Relaxed structures from a DFT study of the Si-terminated fluorite CoSi2(111) / 8.2 N atoms per nm² / Si-terminated fluorite CoSi2(111) junction

They can include metastable forms and reference structures, such as a clean host or a free molecule. Learned potentials proposed many of the starting structures, and made any amorphous part.

The stack (Co42N5Si84), relaxed in r2SCAN under constraints:
131
Lattice="6.5102 0 0 -3.2551 9.3966 0 0 0 39" pbc="T T F"
Si 2.17 0 6.5
Si 5.425 1.879 6.5
Si 2.17 3.759 6.5
Si -1.085 5.638 6.5
Si 2.17 7.517 6.5
Co 0 0 7.267
Co 3.255 1.879 7.267
Co 0 3.759 7.267
Co 3.255 5.638 7.267
Co 0 7.517 7.267
Si 4.34 0 8.034
Si 1.085 1.879 8.034
Si 4.34 3.759 8.034
Si 1.085 5.638 8.034
Si -2.17 7.517 8.034
Si 0 0 9.569
Si 3.255 1.879 9.569
Si 0 3.759 9.569
Si 3.255 5.638 9.569
Si 0 7.517 9.569
Co 4.34 0 10.336
Co 1.085 1.879 10.336
Co 4.34 3.759 10.336
Co 1.085 5.638 10.336
Co -2.17 7.517 10.336
Si 2.17 0 11.103
Si 5.425 1.879 11.103
Si 2.17 3.759 11.103
Si -1.085 5.638 11.103
Si 2.17 7.517 11.103
Si 4.34 0.013 12.646
Si 1.07 1.842 12.558
Si 4.327 3.756 12.637
Si 1.097 5.615 12.629
Si -2.141 7.55 12.553
Co -1.099 5.703 13.409
Co 2.242 7.489 13.404
Co 2.145 0.027 13.502
Co 5.462 1.915 13.492
Co 2.121 3.658 13.462
Si 6.421 0.001 14.11
Si -0.037 3.824 14.138
Si 3.203 5.536 14.072
Si 0.105 7.531 14.107
Si 3.333 1.871 14.211
Co -2.165 7.537 14.929
Co 1.063 1.932 15.01
Si -0.978 5.496 15.648
Si 2.234 3.812 15.816
Si 2.121 7.528 15.77
Si -1.054 9.358 15.813
Si 5.267 1.866 15.86
Co 3.307 5.684 16.294
Co 6.483 0.039 16.381
Co -0.053 7.437 16.384
Co 3.104 1.822 16.586
Co 0.013 3.615 16.676
Si 1.104 5.663 17.101
Si 1.049 9.292 17.159
Si 4.418 3.926 17.321
Si 1.045 1.745 17.543
Si -1.83 7.242 17.62
N 4.203 5.638 18.09
N 4.592 0.317 18.912
Si 0.314 3.771 18.936
N 1.412 5.266 18.859
Si 3.248 1.735 19
N 3.755 3.427 18.955
N -2.489 8.068 18.99
Si 6.43 0.174 19.062
Si 3.114 5.144 19.309
Si 1.009 1.797 20.663
Si 0.992 5.689 20.691
Si -2.23 7.504 20.685
Si 0.996 9.249 20.704
Si 4.288 3.613 20.773
Co -0.057 3.7 21.163
Co 3.118 1.743 21.332
Co 6.419 0.008 21.432
Co 3.221 5.554 21.398
Co -0.069 7.443 21.483
Si 5.313 1.815 22.147
Si 2.082 3.687 22.148
Si -1.133 5.563 22.154
Si 2.138 7.464 22.151
Si -1.186 9.287 22.188
Si -0.074 3.682 23.609
Si 3.161 1.793 23.674
Si 3.183 5.562 23.708
Si -0.068 7.441 23.735
Si 3.181 9.326 23.727
Co 5.337 1.832 24.421
Co 2.078 3.676 24.425
Co -1.146 5.532 24.444
Co 2.105 7.444 24.458
Co -1.162 9.323 24.473
Si 0.995 1.808 25.21
Si 4.245 3.683 25.204
Si 1.017 5.558 25.206
Si -2.231 7.424 25.21
Si 1.017 9.335 25.207
Si 5.351 1.796 26.746
Si 2.096 3.676 26.746
Si -1.16 5.555 26.746
Si 2.096 7.434 26.746
Si -1.16 9.314 26.746
Co 1.01 1.796 27.514
Co 4.266 3.676 27.514
Co 1.01 5.555 27.514
Co -2.245 7.434 27.514
Co 1.01 9.314 27.514
Si 3.181 1.796 28.281
Si -0.075 3.676 28.281
Si 3.181 5.555 28.281
Si -0.075 7.434 28.281
Si 3.181 9.314 28.281
Si 1.01 1.796 29.815
Si 4.266 3.676 29.815
Si 1.01 5.555 29.815
Si -2.245 7.434 29.815
Si 1.01 9.314 29.815
Co 3.181 1.796 30.583
Co -0.075 3.676 30.583
Co 3.181 5.555 30.583
Co -0.075 7.434 30.583
Co 3.181 9.314 30.583
Si 5.351 1.796 31.35
Si 2.096 3.676 31.35
Si -1.16 5.555 31.35
Si 2.096 7.434 31.35
Si -1.16 9.314 31.35

The stack (Co42N5Si84), relaxed in r2SCAN under constraints:
131
Lattice="6.5102 0 0 -3.2551 9.3966 0 0 0 39" pbc="T T F"
Si 2.17 0 6.5
Si 5.425 1.879 6.5
Si 2.17 3.759 6.5
Si -1.085 5.638 6.5
Si 2.17 7.517 6.5
Co 0 0 7.267
Co 3.255 1.879 7.267
Co 0 3.759 7.267
Co 3.255 5.638 7.267
Co 0 7.517 7.267
Si 4.34 0 8.034
Si 1.085 1.879 8.034
Si 4.34 3.759 8.034
Si 1.085 5.638 8.034
Si -2.17 7.517 8.034
Si 0 0 9.569
Si 3.255 1.879 9.569
Si 0 3.759 9.569
Si 3.255 5.638 9.569
Si 0 7.517 9.569
Co 4.34 0 10.336
Co 1.085 1.879 10.336
Co 4.34 3.759 10.336
Co 1.085 5.638 10.336
Co -2.17 7.517 10.336
Si 2.17 0 11.103
Si 5.425 1.879 11.103
Si 2.17 3.759 11.103
Si -1.085 5.638 11.103
Si 2.17 7.517 11.103
Si -2.186 7.551 12.545
Si 1.076 1.846 12.625
Si 4.32 3.779 12.621
Si 1.097 5.645 12.625
Si 1.074 9.386 12.633
Co 5.369 1.9 13.426
Co 2.14 3.703 13.449
Co -1.089 5.712 13.41
Co 2.21 7.522 13.481
Co -1.079 9.363 13.465
Si -0.04 3.785 14.011
Si 6.461 0.075 14.128
Si 3.222 5.555 14.069
Si 0.09 7.513 14.215
Si 3.241 1.87 14.261
Co -2.142 7.498 14.865
Si 2.218 0.017 15.678
Si -1.001 5.568 15.708
Si 5.43 1.827 15.754
Si 2.271 3.777 15.792
Si 2.027 7.501 15.835
Co 0.079 3.712 16.211
Co 3.332 5.721 16.331
Co 3.275 9.308 16.385
Co 3.312 1.922 16.73
Co -0.214 7.413 16.791
Si 4.423 3.809 17.148
Si 1.215 5.602 17.207
Si 1.145 9.393 17.224
Si 0.929 1.924 17.329
Co 2.031 0.056 17.862
Si -2.019 6.222 18.15
N 4.885 4.515 18.811
Si 3.082 1.691 18.946
N 0.443 2.458 18.924
N 1.208 5.254 18.915
N 1.717 9.037 18.896
Si 0.044 8.03 19.041
Si -3.016 8.83 19.106
Si 0.043 4.062 19.292
N 3.765 7.034 19.51
Si 4.582 0.21 20.643
Si 1.051 2.081 20.596
Si 4.422 4.036 20.618
Si 1.216 5.815 20.61
Si -1.981 7.712 20.979
Co 3.36 2.092 21.077
Co 3.342 5.875 21.348
Co 0.167 7.725 21.279
Co 0.176 0.186 21.414
Co 0.062 3.982 21.486
Si 2.352 0.261 22.132
Si 5.523 2.076 22.125
Si 2.266 3.968 22.077
Si -0.952 5.845 22.181
Si 2.273 7.748 22.196
Si 3.365 2.115 23.567
Si 0.116 0.229 23.703
Si 0.109 3.976 23.747
Si 3.364 5.844 23.652
Si 0.13 7.739 23.654
Co 2.312 0.24 24.403
Co 5.501 2.092 24.421
Co 2.301 3.963 24.399
Co -0.975 5.879 24.444
Co 2.288 7.734 24.446
Si 4.456 0.213 25.2
Si 1.191 2.097 25.187
Si 4.454 3.988 25.194
Si 1.21 5.847 25.191
Si -2.047 7.76 25.194
Si 2.285 0.216 26.73
Si 5.54 2.095 26.73
Si 2.285 3.975 26.73
Si -0.97 5.854 26.73
Si 2.285 7.733 26.73
Co 4.455 0.216 27.497
Co 1.2 2.095 27.497
Co 4.455 3.975 27.497
Co 1.2 5.854 27.497
Co -2.055 7.733 27.497
Si 0.115 0.216 28.264
Si 3.37 2.095 28.264
Si 0.115 3.975 28.264
Si 3.37 5.854 28.264
Si 0.115 7.733 28.264
Si 4.455 0.216 29.799
Si 1.2 2.095 29.799
Si 4.455 3.975 29.799
Si 1.2 5.854 29.799
Si -2.055 7.733 29.799
Co 0.115 0.216 30.566
Co 3.37 2.095 30.566
Co 0.115 3.975 30.566
Co 3.37 5.854 30.566
Co 0.115 7.733 30.566
Si 2.285 0.216 31.333
Si 5.54 2.095 31.333
Si 2.285 3.975 31.333
Si -0.97 5.854 31.333
Si 2.285 7.733 31.333

The stack (Co42N5Si84), relaxed in r2SCAN under constraints:
131
Lattice="6.5102 0 0 -3.2551 9.3966 0 0 0 39" pbc="T T F"
Si 2.17 0 6.5
Si 5.425 1.879 6.5
Si 2.17 3.759 6.5
Si -1.085 5.638 6.5
Si 2.17 7.517 6.5
Co 0 0 7.267
Co 3.255 1.879 7.267
Co 0 3.759 7.267
Co 3.255 5.638 7.267
Co 0 7.517 7.267
Si 4.34 0 8.034
Si 1.085 1.879 8.034
Si 4.34 3.759 8.034
Si 1.085 5.638 8.034
Si -2.17 7.517 8.034
Si 0 0 9.569
Si 3.255 1.879 9.569
Si 0 3.759 9.569
Si 3.255 5.638 9.569
Si 0 7.517 9.569
Co 4.34 0 10.336
Co 1.085 1.879 10.336
Co 4.34 3.759 10.336
Co 1.085 5.638 10.336
Co -2.17 7.517 10.336
Si 2.17 0 11.103
Si 5.425 1.879 11.103
Si 2.17 3.759 11.103
Si -1.085 5.638 11.103
Si 2.17 7.517 11.103
Si 1.113 1.899 12.626
Si 4.276 3.728 12.63
Si 1.12 5.636 12.622
Si -2.225 7.555 12.633
Si 1.122 9.37 12.628
Co -1.134 5.644 13.323
Co 2.194 0.056 13.382
Co 5.437 1.832 13.391
Co 2.155 3.767 13.6
Co 2.16 7.488 13.593
Si -0.082 3.767 13.911
Si -0.074 7.517 13.933
Si 0.07 0.002 14.193
Si 3.335 1.877 14.227
Si 3.332 5.627 14.272
Si -0.862 5.619 15.624
Si 2.454 0.017 15.668
Si 5.658 1.836 15.695
Si 2.569 3.763 15.87
Si 2.591 7.504 15.856
Co 0.354 3.771 16.036
Co 0.362 7.488 16.078
Co 0.356 0.029 16.543
Co 3.571 1.821 16.648
Co 3.62 5.615 16.688
Si 1.311 1.953 17.027
Si 4.833 3.721 17.141
Si 1.321 5.66 17.117
Si -1.647 7.54 17.078
Si 1.346 9.258 17.136
Si 3.264 1.99 18.833
N 1.485 2.52 18.753
N -1.194 3.518 18.817
N 0.928 5.442 18.825
N 1.7 8.822 18.797
Si -3.075 9.104 18.829
Si 3.706 5.932 18.857
N -2 7.596 18.876
Si 0.427 3.858 19.208
Si 1.286 9.21 20.415
Si 1.279 1.839 20.454
Si 4.706 3.703 20.495
Si 1.355 5.744 20.538
Si -1.69 7.505 20.649
Co 3.481 1.771 21.059
Co 3.64 5.6 21.054
Co 0.248 0.05 21.226
Co 0.367 3.729 21.411
Co 0.368 7.506 21.543
Si 5.647 1.938 21.919
Si 2.592 7.426 21.948
Si 2.546 3.844 21.951
Si -0.83 9.322 21.965
Si -0.768 5.598 22.079
Co 4.656 0.055 22.789
Co 1.437 1.856 22.784
Si 3.529 5.627 23.517
Si 3.627 1.957 23.626
Si -2.885 9.31 23.628
Si 0.238 3.845 23.69
Si 0.222 7.427 23.752
Co 2.541 0.059 24.283
Co 5.802 1.832 24.253
Co 2.447 3.733 24.274
Co 2.436 7.536 24.266
Co -0.893 5.628 24.401
Si 4.624 3.718 25.139
Si 1.371 5.628 25.132
Si -1.895 7.548 25.144
Si 4.671 0.009 25.213
Si 1.405 1.878 25.216
Si 5.728 1.876 26.662
Si 2.473 3.755 26.662
Si -0.782 5.634 26.662
Si 2.473 7.514 26.662
Si -0.782 9.393 26.662
Co 1.388 1.876 27.429
Co 4.643 3.755 27.429
Co 1.388 5.634 27.429
Co -1.867 7.514 27.429
Co 1.388 9.393 27.429
Si 3.558 1.876 28.196
Si 0.303 3.755 28.196
Si 3.558 5.634 28.196
Si 0.303 7.514 28.196
Si -2.952 9.393 28.196
Si 1.388 1.876 29.73
Si 4.643 3.755 29.73
Si 1.388 5.634 29.73
Si -1.867 7.514 29.73
Si 1.388 9.393 29.73
Co 3.558 1.876 30.498
Co 0.303 3.755 30.498
Co 3.558 5.634 30.498
Co 0.303 7.514 30.498
Co -2.952 9.393 30.498
Si 5.728 1.876 31.265
Si 2.473 3.755 31.265
Si -0.782 5.634 31.265
Si 2.473 7.514 31.265
Si -0.782 9.393 31.265

The stack (Co42N5Si84), relaxed in r2SCAN under constraints:
131
Lattice="6.5102 0 0 -3.2551 9.3966 0 0 0 39" pbc="T T F"
Si 2.17 0 6.5
Si 5.425 1.879 6.5
Si 2.17 3.759 6.5
Si -1.085 5.638 6.5
Si 2.17 7.517 6.5
Co 0 0 7.267
Co 3.255 1.879 7.267
Co 0 3.759 7.267
Co 3.255 5.638 7.267
Co 0 7.517 7.267
Si 4.34 0 8.034
Si 1.085 1.879 8.034
Si 4.34 3.759 8.034
Si 1.085 5.638 8.034
Si -2.17 7.517 8.034
Si 0 0 9.569
Si 3.255 1.879 9.569
Si 0 3.759 9.569
Si 3.255 5.638 9.569
Si 0 7.517 9.569
Co 4.34 0 10.336
Co 1.085 1.879 10.336
Co 4.34 3.759 10.336
Co 1.085 5.638 10.336
Co -2.17 7.517 10.336
Si 2.17 0 11.103
Si 5.425 1.879 11.103
Si 2.17 3.759 11.103
Si -1.085 5.638 11.103
Si 2.17 7.517 11.103
Si -2.175 7.534 12.544
Si 1.064 1.849 12.626
Si 4.327 3.787 12.623
Si 1.09 5.647 12.63
Si 1.075 9.386 12.635
Co 5.364 1.907 13.429
Co 2.139 3.709 13.426
Co -1.087 5.704 13.449
Co -1.091 9.358 13.437
Co 2.229 7.52 13.467
Si -0.026 3.782 14.036
Si 6.453 0.08 14.124
Si 3.217 5.552 14.072
Si 3.229 1.883 14.233
Si 0.098 7.52 14.196
Co -2.122 7.507 14.882
Si 2.225 0.063 15.638
Si 5.364 1.852 15.762
Si 2.211 3.768 15.783
Si -1.036 5.599 15.815
Si 2.028 7.511 15.805
Co 0.016 3.718 16.24
Co 3.275 5.71 16.303
Co 3.266 9.296 16.368
Co 3.226 1.9 16.697
Co -0.111 7.518 16.68
Si 4.395 0.055 17.204
Si 0.92 1.899 17.217
Si 4.35 3.838 17.232
Si 1.154 5.619 17.191
Si -2.217 7.144 17.682
Co -1.3 9.356 17.833
Si 2.753 1.796 18.945
N 0.877 2.467 18.927
N 4.933 4.076 18.867
N 1.142 5.284 18.893
N 1.664 9.179 18.901
Si 0.089 8.057 19.011
Si -3.091 8.97 19.192
Si 0.094 3.982 19.272
N 3.737 7.135 19.378
Si 4.413 3.921 20.557
Si 1.166 5.796 20.59
Si 4.507 0.223 20.666
Si 1.027 2.051 20.74
Si -2.027 7.659 20.896
Co 3.286 2.038 21.149
Co 0.126 7.703 21.241
Co 3.318 5.81 21.293
Co 0.119 0.154 21.426
Co 0.046 3.942 21.488
Si 2.295 0.191 22.139
Si 5.45 2.059 22.128
Si 2.247 3.943 22.072
Si -0.994 5.806 22.131
Si 2.241 7.691 22.157
Si 3.314 2.066 23.582
Si 3.325 5.8 23.613
Si 0.085 7.693 23.623
Si 0.068 0.18 23.708
Si 0.064 3.934 23.745
Co 2.264 0.182 24.404
Co 5.459 2.05 24.421
Co 2.257 3.93 24.388
Co -1.024 5.839 24.412
Co 2.241 7.677 24.418
Si 4.412 0.161 25.181
Si 1.151 2.053 25.173
Si 4.408 3.95 25.179
Si 1.158 5.805 25.177
Si -2.099 7.706 25.179
Si 2.24 0.172 26.715
Si 5.495 2.051 26.715
Si 2.24 3.93 26.715
Si -1.015 5.81 26.715
Si 2.24 7.689 26.715
Co 4.41 0.172 27.482
Co 1.155 2.051 27.482
Co 4.41 3.93 27.482
Co 1.155 5.81 27.482
Co -2.1 7.689 27.482
Si 0.07 0.172 28.25
Si 3.325 2.051 28.25
Si 0.07 3.93 28.25
Si 3.325 5.81 28.25
Si 0.07 7.689 28.25
Si 4.41 0.172 29.784
Si 1.155 2.051 29.784
Si 4.41 3.93 29.784
Si 1.155 5.81 29.784
Si -2.1 7.689 29.784
Co 0.07 0.172 30.551
Co 3.325 2.051 30.551
Co 0.07 3.93 30.551
Co 3.325 5.81 30.551
Co 0.07 7.689 30.551
Si 2.24 0.172 31.318
Si 5.495 2.051 31.318
Si 2.24 3.93 31.318
Si -1.015 5.81 31.318
Si 2.24 7.689 31.318

The stack (Co41N5Si82), relaxed in r2SCAN under constraints:
128
Lattice="6.5102 0 0 -3.2551 9.3966 0 0 0 39" pbc="T T F"
Si 2.17 0 6.5
Si 5.425 1.879 6.5
Si 2.17 3.759 6.5
Si -1.085 5.638 6.5
Si 2.17 7.517 6.5
Co 0 0 7.267
Co 3.255 1.879 7.267
Co 0 3.759 7.267
Co 3.255 5.638 7.267
Co 0 7.517 7.267
Si 4.34 0 8.034
Si 1.085 1.879 8.034
Si 4.34 3.759 8.034
Si 1.085 5.638 8.034
Si -2.17 7.517 8.034
Si 0 0 9.569
Si 3.255 1.879 9.569
Si 0 3.759 9.569
Si 3.255 5.638 9.569
Si 0 7.517 9.569
Co 4.34 0 10.336
Co 1.085 1.879 10.336
Co 4.34 3.759 10.336
Co 1.085 5.638 10.336
Co -2.17 7.517 10.336
Si 2.17 0 11.103
Si 5.425 1.879 11.103
Si 2.17 3.759 11.103
Si -1.085 5.638 11.103
Si 2.17 7.517 11.103
Si 1.098 1.85 12.544
Si -2.14 7.542 12.541
Si 4.35 0.008 12.638
Si 4.335 3.778 12.645
Si 1.079 5.611 12.641
Co 2.12 3.676 13.436
Co 2.241 7.477 13.402
Co 2.15 0.016 13.484
Co 5.488 1.931 13.461
Co -1.115 5.701 13.45
Si 3.348 1.88 14.105
Si 3.205 5.541 14.124
Si 0.104 7.521 14.095
Si 3.168 9.392 14.079
Si -0.04 3.866 14.199
Co 1.058 1.906 14.914
Co -2.149 7.522 14.87
Si 2.239 3.868 15.807
Si 2.074 7.512 15.776
Si 5.379 1.915 15.884
Si -1.002 5.52 15.859
Si -1.024 9.386 15.863
Co -3.241 9.365 16.326
Co 3.187 1.915 16.351
Co 3.324 5.741 16.384
Co -0.071 7.487 16.389
Co 0.136 3.68 16.611
Si 4.375 0.059 17.241
Si 4.287 3.785 17.258
Si 1.178 5.653 17.31
Si 1.119 1.671 17.389
Si -2.254 7.552 17.425
Si 0.016 7.607 18.588
Si -0.109 3.406 18.939
N 4.622 3.508 18.942
N 0.984 6.241 18.98
N 0.85 9.095 18.96
N 0.74 1.822 19.053
N -1.651 7.567 19.089
Si 4.423 0.065 20.617
Si 4.324 3.74 20.638
Si 1.201 5.589 20.561
Si 1.13 1.83 20.732
Si -2.148 7.492 20.737
Co 0.074 3.833 21.25
Co 3.286 1.805 21.45
Co 3.291 5.628 21.437
Co 3.263 9.355 21.441
Si 2.056 7.487 21.94
Si 5.495 1.939 22.008
Si 2.221 3.723 22.026
Si -1.027 5.652 21.993
Si -1.028 9.29 21.995
Si 0.035 3.746 23.591
Si 0.028 7.496 23.645
Si 3.285 1.867 23.681
Si 3.282 5.603 23.675
Si -3.228 9.393 23.667
Co 5.456 1.869 24.318
Co 2.196 3.734 24.34
Co -1.042 5.645 24.281
Co 2.179 7.5 24.262
Co -1.04 9.35 24.281
Si 1.119 1.845 25.108
Si 4.388 3.758 25.108
Si 1.115 5.614 25.122
Si -2.163 7.498 25.124
Si 1.121 9.383 25.127
Si 5.459 1.861 26.634
Si 2.204 3.74 26.634
Si -1.051 5.62 26.634
Si 2.204 7.499 26.634
Si -1.051 9.378 26.634
Co 1.119 1.861 27.402
Co 4.374 3.74 27.402
Co 1.119 5.62 27.402
Co -2.136 7.499 27.402
Co 1.119 9.378 27.402
Si 3.289 1.861 28.169
Si 0.034 3.74 28.169
Si 3.289 5.62 28.169
Si 0.034 7.499 28.169
Si -3.221 9.378 28.169
Si 1.119 1.861 29.703
Si 4.374 3.74 29.703
Si 1.119 5.62 29.703
Si -2.136 7.499 29.703
Si 1.119 9.378 29.703
Co 3.289 1.861 30.47
Co 0.034 3.74 30.47
Co 3.289 5.62 30.47
Co 0.034 7.499 30.47
Co -3.221 9.378 30.47
Si 5.459 1.861 31.238
Si 2.204 3.74 31.238
Si -1.051 5.62 31.238
Si 2.204 7.499 31.238
Si -1.051 9.378 31.238

The stack (Co43N5Si86), relaxed in r2SCAN under constraints:
134
Lattice="6.5102 0 0 -3.2551 9.3966 0 0 0 39" pbc="T T F"
Si 2.17 0 6.5
Si 5.425 1.879 6.5
Si 2.17 3.759 6.5
Si -1.085 5.638 6.5
Si 2.17 7.517 6.5
Co 0 0 7.267
Co 3.255 1.879 7.267
Co 0 3.759 7.267
Co 3.255 5.638 7.267
Co 0 7.517 7.267
Si 4.34 0 8.034
Si 1.085 1.879 8.034
Si 4.34 3.759 8.034
Si 1.085 5.638 8.034
Si -2.17 7.517 8.034
Si 0 0 9.569
Si 3.255 1.879 9.569
Si 0 3.759 9.569
Si 3.255 5.638 9.569
Si 0 7.517 9.569
Co 4.34 0 10.336
Co 1.085 1.879 10.336
Co 4.34 3.759 10.336
Co 1.085 5.638 10.336
Co -2.17 7.517 10.336
Si 2.17 0 11.103
Si 5.425 1.879 11.103
Si 2.17 3.759 11.103
Si -1.085 5.638 11.103
Si 2.17 7.517 11.103
Si 4.357 0.014 12.615
Si 1.057 1.892 12.632
Si 4.331 3.75 12.631
Si 1.11 5.603 12.629
Si -2.172 7.538 12.608
Co 2.172 0.036 13.426
Co -1.101 5.635 13.393
Co 2.201 7.512 13.42
Co 5.394 1.881 13.455
Co 2.182 3.728 13.475
Si 0.009 7.516 13.909
Si -0.001 0.017 14.173
Si 3.254 1.878 14.239
Si -0.009 3.769 14.164
Si 3.253 5.622 14.186
Si 2.118 0.052 15.688
Si 5.359 1.914 15.727
Si -1.159 5.606 15.668
Si 2.278 7.514 15.681
Si 2.212 3.716 15.765
Co -0.03 7.534 16.07
Co -0.008 0.085 16.523
Co -0.011 3.764 16.479
Co 3.239 5.612 16.608
Co 3.281 1.793 16.949
Si 0.987 5.734 16.862
Si 1.143 9.201 16.985
Si 1.099 1.927 17.124
Si -2.079 7.529 17.198
Si 4.441 3.895 17.356
Co 5.683 2.065 18.213
Si 2.702 0.186 18.663
N 0.803 5.843 18.658
N 1.133 8.655 18.746
Si 2.664 5.457 18.764
Si 0.231 4.063 18.866
Si 6.038 0.049 19.146
Si 3.291 2.606 19.087
N 2.009 3.855 19.396
Si 0.188 7.289 19.436
Co -1.955 8.01 19.435
N 2.787 1.244 20.018
N 3.219 6.54 19.973
Co 4.921 3.75 20.108
Si 5.73 1.861 20.922
Si 2.291 0.019 21.191
Si 2.218 3.796 21.236
Si 2.314 7.436 21.166
Si -0.867 5.546 21.255
Co -3.119 9.299 21.585
Co 3.486 1.977 21.711
Co 0.133 7.493 21.651
Co 3.472 5.551 21.754
Co 0.137 3.698 21.979
Si 4.508 0.02 22.526
Si 1.229 1.821 22.579
Si 1.247 5.61 22.619
Si -2.022 7.462 22.614
Si 4.489 3.731 22.675
Si -3.099 9.358 24.045
Si 3.43 1.864 24.074
Si 3.426 5.591 24.113
Si 0.16 7.496 24.079
Si 0.171 3.722 24.207
Co 1.261 1.809 24.842
Co -2.013 7.497 24.848
Co 1.248 9.362 24.803
Co 4.501 3.722 24.909
Co 1.26 5.635 24.866
Si 5.594 1.824 25.636
Si 2.321 3.718 25.636
Si -0.919 5.624 25.64
Si 2.339 7.51 25.636
Si -0.907 9.352 25.636
Si 1.252 1.851 27.168
Si 4.507 3.731 27.168
Si 1.252 5.61 27.168
Si -2.003 7.489 27.168
Si 1.252 9.369 27.168
Co 5.592 1.851 27.935
Co 2.337 3.731 27.935
Co -0.918 5.61 27.935
Co 2.337 7.489 27.935
Co -0.918 9.369 27.935
Si 3.422 1.851 28.703
Si 0.167 3.731 28.703
Si 3.422 5.61 28.703
Si 0.167 7.489 28.703
Si -3.088 9.369 28.703
Si 5.592 1.851 30.237
Si 2.337 3.731 30.237
Si -0.918 5.61 30.237
Si 2.337 7.489 30.237
Si -0.918 9.369 30.237
Co 3.422 1.851 31.004
Co 0.167 3.731 31.004
Co 3.422 5.61 31.004
Co 0.167 7.489 31.004
Co -3.088 9.369 31.004
Si 1.252 1.851 31.771
Si 4.507 3.731 31.771
Si 1.252 5.61 31.771
Si -2.003 7.489 31.771
Si 1.252 9.369 31.771

One of the parted halves (Co20N5Si44), relaxed in r2SCAN with the first 30 atoms held:
69
Lattice="6.5102 0 0 -3.2551 9.3966 0 0 0 39" pbc="T T F"
Si 2.112 0.006 26.725
Si 5.367 1.885 26.725
Si 2.112 3.764 26.725
Si -1.143 5.644 26.725
Si 2.112 7.523 26.725
Co 4.282 0.006 27.492
Co 1.027 1.885 27.492
Co 4.282 3.764 27.492
Co 1.027 5.644 27.492
Co -2.228 7.523 27.492
Si 6.452 0.006 28.259
Si 3.197 1.885 28.259
Si -0.058 3.764 28.259
Si 3.197 5.644 28.259
Si -0.058 7.523 28.259
Si 4.282 0.006 29.793
Si 1.027 1.885 29.793
Si 4.282 3.764 29.793
Si 1.027 5.644 29.793
Si -2.228 7.523 29.793
Co 6.452 0.006 30.561
Co 3.197 1.885 30.561
Co -0.058 3.764 30.561
Co 3.197 5.644 30.561
Co -0.058 7.523 30.561
Si 2.112 0.006 31.328
Si 5.367 1.885 31.328
Si 2.112 3.764 31.328
Si -1.143 5.644 31.328
Si 2.112 7.523 31.328
N 1.323 5.15 18.821
Si 5.915 0.224 18.905
N 4.231 0.737 18.937
N 1.432 2.199 18.926
N 3.868 3.655 18.9
Si 3.022 5.133 19.061
Si 3.175 2.089 19.224
Si 0.564 3.668 19.208
N 3.813 6.534 19.37
Si 0.977 5.721 20.612
Si -2.102 7.57 20.557
Si 4.172 0.048 20.674
Si 1.067 1.822 20.728
Si 4.299 3.732 20.729
Co 3.162 9.379 21.192
Co -0.064 3.749 21.293
Co 3.22 5.672 21.31
Co -0.05 7.554 21.431
Co 3.177 1.91 21.502
Si 5.361 1.853 22.124
Si 2.11 3.835 22.133
Si -1.126 5.664 22.128
Si 2.141 7.539 22.111
Si 2.086 0.006 22.158
Si 6.443 0.002 23.606
Si -0.058 3.767 23.633
Si 3.2 5.655 23.632
Si -0.057 7.528 23.688
Si 3.194 1.891 23.756
Co 2.081 0.003 24.442
Co 5.388 1.877 24.417
Co 2.105 3.79 24.42
Co -1.14 5.634 24.419
Co 2.117 7.532 24.415
Si 4.276 0.006 25.19
Si 1.028 1.903 25.19
Si 4.289 3.761 25.183
Si 1.029 5.658 25.181
Si -2.232 7.51 25.183

One of the parted halves (Co22Si41), relaxed in r2SCAN with the first 30 atoms held:
63
Lattice="6.5102 0 0 -3.2551 9.3966 0 0 0 39" pbc="T T F"
Si 2.17 0 6.5
Si 5.425 1.879 6.5
Si 2.17 3.759 6.5
Si -1.085 5.638 6.5
Si 2.17 7.517 6.5
Co 0 0 7.267
Co 3.255 1.879 7.267
Co 0 3.759 7.267
Co 3.255 5.638 7.267
Co 0 7.517 7.267
Si 4.34 0 8.034
Si 1.085 1.879 8.034
Si 4.34 3.759 8.034
Si 1.085 5.638 8.034
Si -2.17 7.517 8.034
Si 0 0 9.569
Si 3.255 1.879 9.569
Si 0 3.759 9.569
Si 3.255 5.638 9.569
Si 0 7.517 9.569
Co 4.34 0 10.336
Co 1.085 1.879 10.336
Co 4.34 3.759 10.336
Co 1.085 5.638 10.336
Co -2.17 7.517 10.336
Si 2.17 0 11.103
Si 5.425 1.879 11.103
Si 2.17 3.759 11.103
Si -1.085 5.638 11.103
Si 2.17 7.517 11.103
Si 1.084 1.823 12.544
Si -2.16 7.561 12.547
Si 4.343 0.012 12.648
Si 4.336 3.763 12.64
Si 1.071 5.62 12.637
Co 2.105 3.647 13.43
Co -1.114 5.729 13.436
Co 2.226 7.499 13.42
Co 2.159 0.012 13.486
Co 5.485 1.92 13.456
Si 3.192 5.526 14.026
Si 6.424 0 14.133
Si 3.352 1.873 14.176
Si -0.061 3.863 14.177
Si 0.091 7.529 14.165
Co 1.078 1.877 14.949
Co -2.15 7.543 14.918
Si 5.345 1.876 15.829
Si 2.198 3.846 15.793
Si -1.038 5.544 15.8
Si 2.049 7.52 15.764
Si -1.032 9.39 15.841
Co 3.283 5.738 16.228
Co -3.238 9.358 16.444
Co 3.187 1.906 16.489
Co 0.02 3.675 16.498
Co -0.088 7.469 16.506
Si 1.072 9.379 17.128
Si 1.051 1.834 17.35
Si 4.295 3.827 17.264
Si 1.131 5.613 17.27
Si -2.219 7.479 17.447
Si 3.203 5.596 18.589
